Crystal record: YTaN2 (P3m1)

YTaN2 was modelled from YTaN2 (P63/mmc; itself a constructed crystal) by rearranging the Y and Ta atoms into a pattern of space group P3m1.

How was it computed?
We optimised the atoms and lattice with plane-wave r2SCAN in VASP, keeping the symmetry. We then ran the hybrid HSE06 (VASP) on the result. For comparison we relaxed it with PBEsol (VASP).

Computing times, on virtual CPUs of a shared AMD EPYC server
Method | k-points | One run
r2SCAN (VASP) | 11×11×2 | not given
r2SCAN (GPAW) | 11×11×2 | 15 min on 8 CPUs
PBEsol (VASP) | 11×11×2 | not given
SCAN+rVV10 (VASP) | 11×11×2 | not given
HSE06 (VASP) | 10×10×2 | not given
One run is the wall time to compute the 16-atom cell from scratch, at fixed geometry with those k-points, plus any analysis of its bands, orbitals and charges, which differs between methods. HSE06 (VASP) takes its exact exchange from every second k-point along each axis.

HSE06 tends to make a metal's bands too wide and its moments too large, so a GGA is often nearer to measurement. The density of states is a broadened average over interpolated bands, and can be 20% or more from the value at the Fermi level itself.

Where are the atoms?
The crystal is trigonal, P3m1 (No. 156), with a = 3.203 Å, c = 21.973 Å. Its sites are N 1b (1/3, 2/3, 0.3123), 1b (1/3, 2/3, 0.8100), 1c (2/3, 1/3, 0.1793), 1c (2/3, 1/3, 0.7005), 1c (2/3, 1/3, 0.0620), 1c (2/3, 1/3, 0.5588), 1b (1/3, 2/3, 0.4517), 1b (1/3, 2/3, 0.9287); Y 1a (0, 0, 0.9967), 1a (0, 0, 0.2475), 1b (1/3, 2/3, 0.6293), 1c (2/3, 1/3, 0.3802); Ta 1a (0, 0, 0.5025), 1a (0, 0, 0.7492), 1b (1/3, 2/3, 0.1210), 1c (2/3, 1/3, 0.8703).

What does the calculation predict?
Formation energy (eV/atom): r2SCAN gives −1.559, PBEsol gives −1.551
Volume per atom (Å³): r2SCAN gives 12.21, PBEsol gives 11.94
Density of states within 0.4 eV of E_F (states/eV per atom): r2SCAN gives 0.16, HSE06 gives 0.11, PBEsol gives 0.19

It has no band gap in r2SCAN, and the states at the Fermi level are mainly Ta d. It has none in HSE06 either.

What is known of its stability?
At 0 K, the machine-learned potential MACE-MPA-0 finds no imaginary vibration in a supercell of 64 atoms. In r2SCAN another ordering, of space group P63/mmc, lies 118 meV/atom lower.